Relaxed crystal structures

LuNi2Ge3 (I4/mmm), relaxed in r2SCAN:
{"group": "I4/mmm", "cell": {"a": 3.989, "c": 24.009}, "sites": [["Lu", "4e", 0, 0, 0.1538], ["Ni", "4d", 0, 0.5, 0.25], ["Ni", "4e", 0, 0, 0.4002], ["Ge", "4e", 0, 0, 0.3039], ["Ge", "8g", 0, 0.5, 0.0518]]}

CaHoNi2As2 (P63/mmc), relaxed in r2SCAN:
{"group": "P6_3/mmc", "cell": {"a": 3.999, "c": 16.07}, "sites": [["Ca", "2b", 0, 0, 0.25], ["Ho", "2a", 0, 0, 0], ["Ni", "4f", "1/3", "2/3", 0.1193], ["As", "4f", "1/3", "2/3", 0.6194]]}

ScNi2Ge3 (I4/mmm), relaxed in PBEsol:
{"group": "I4/mmm", "cell": {"a": 3.916, "c": 23.888}, "sites": [["Sc", "4e", 0, 0, 0.1538], ["Ni", "4d", 0, 0.5, 0.25], ["Ni", "4e", 0, 0, 0.3988], ["Ge", "4e", 0, 0, 0.3043], ["Ge", "8g", 0, 0.5, 0.0521]]}

HoMgNi2As2 (P63/mmc), relaxed in r2SCAN:
{"group": "P6_3/mmc", "cell": {"a": 3.953, "c": 14.671}, "sites": [["Ho", "2a", 0, 0, 0], ["Mg", "2b", 0, 0, 0.25], ["Ni", "4f", "1/3", "2/3", 0.1463], ["As", "4f", "1/3", "2/3", 0.6243]]}

HoMgNi2As2 (P-3m1), relaxed in r2SCAN:
{"group": "P-3m1", "cell": {"a": 4.052, "c": 6.743}, "sites": [["Ho", "1a", 0, 0, 0], ["Mg", "1b", 0, 0, 0.5], ["Ni", "2d", "1/3", "2/3", 0.689], ["As", "2d", "1/3", "2/3", 0.2638]]}
